Relaxed surfaces of CuNi5P4 (I-4m2)

Miller indices refer to the conventional cell with roughly a = 3.7 Å, c = 19.4 Å. A slab's termination, or an adsorbate's site, needn't be the most stable one. Unless it was free, the lattice is the bulk crystal's, which may come from another functional.

A (001) slab (CuNi5P4), relaxed in RPBE:
10
Lattice="3.8079 0 0 0 3.8079 0 0 0 21.7702" pbc="T T F"
P 0 0 7.042
Ni 1.904 0 8.224
Ni 0 1.904 8.22
P 1.904 1.904 9.479
Ni 1.904 0 10.885
Cu 0 1.904 10.885
P 0 0 12.292
Ni 1.904 0 13.546
Ni 0 1.904 13.55
P 1.904 1.904 14.728

A (001) slab with H added as an adsorbate (Cu2HNi10P8), relaxed in RPBE with the first 12 atoms held:
21
Lattice="3.8079 3.8079 0 -3.8079 3.8079 0 0 0 21.7702" pbc="T T F"
P 0 0 5.792
P 0 3.808 5.792
Ni 0 1.904 6.97
Ni -1.904 3.808 6.974
Ni 1.904 3.808 6.974
Ni 0 5.712 6.97
P -1.904 1.904 8.229
P 1.904 1.904 8.229
Cu 0 1.904 9.635
Ni -1.904 3.808 9.635
Ni 1.904 3.808 9.635
Cu 0 5.712 9.635
P 0 0 11.008
P 0 3.808 11.008
Ni -0.001 1.904 12.287
Ni -1.904 3.812 12.276
Ni 1.904 3.804 12.276
Ni 0.001 5.712 12.287
P -1.904 1.904 13.432
P 1.904 1.904 13.459
H 1.904 1.904 14.888

A (001) slab with S added as an adsorbate (Cu2Ni10P8S), relaxed in RPBE with the first 12 atoms held:
21
Lattice="3.8079 3.8079 0 -3.8079 3.8079 0 0 0 21.7702" pbc="T T F"
P 0 0 5.792
P 0 3.808 5.792
Ni 0 1.904 6.97
Ni -1.904 3.808 6.974
Ni 1.904 3.808 6.974
Ni 0 5.712 6.97
P -1.904 1.904 8.229
P 1.904 1.904 8.229
Cu 0 1.904 9.635
Ni -1.904 3.808 9.635
Ni 1.904 3.808 9.635
Cu 0 5.712 9.635
P 0 0 11.009
P 0 3.808 11.009
Ni 0.016 1.904 12.285
Ni -1.904 3.827 12.283
Ni 1.904 3.789 12.283
Ni -0.016 5.712 12.285
P -1.904 1.904 13.393
P 1.904 1.904 13.56
S 1.904 1.904 15.511

A (001) slab with S added as an adsorbate (Cu2Ni10P8S), relaxed in RPBE with the first 12 atoms held:
21
Lattice="3.8079 3.8079 0 -3.8079 3.8079 0 0 0 21.7702" pbc="T T F"
P 0 0 5.792
P 0 3.808 5.792
Ni 0 1.904 6.97
Ni -1.904 3.808 6.974
Ni 1.904 3.808 6.974
Ni 0 5.712 6.97
P -1.904 1.904 8.229
P 1.904 1.904 8.229
Cu 0 1.904 9.635
Ni -1.904 3.808 9.635
Ni 1.904 3.808 9.635
Cu 0 5.712 9.635
P 0 0.087 11.056
P 0 3.721 11.056
Ni 0 5.712 12.07
Ni -1.904 3.808 12.349
Ni 1.904 3.808 12.349
Ni 0 1.904 12.486
P -1.693 5.712 13.54
P 1.693 5.712 13.54
S 0 5.712 14.96
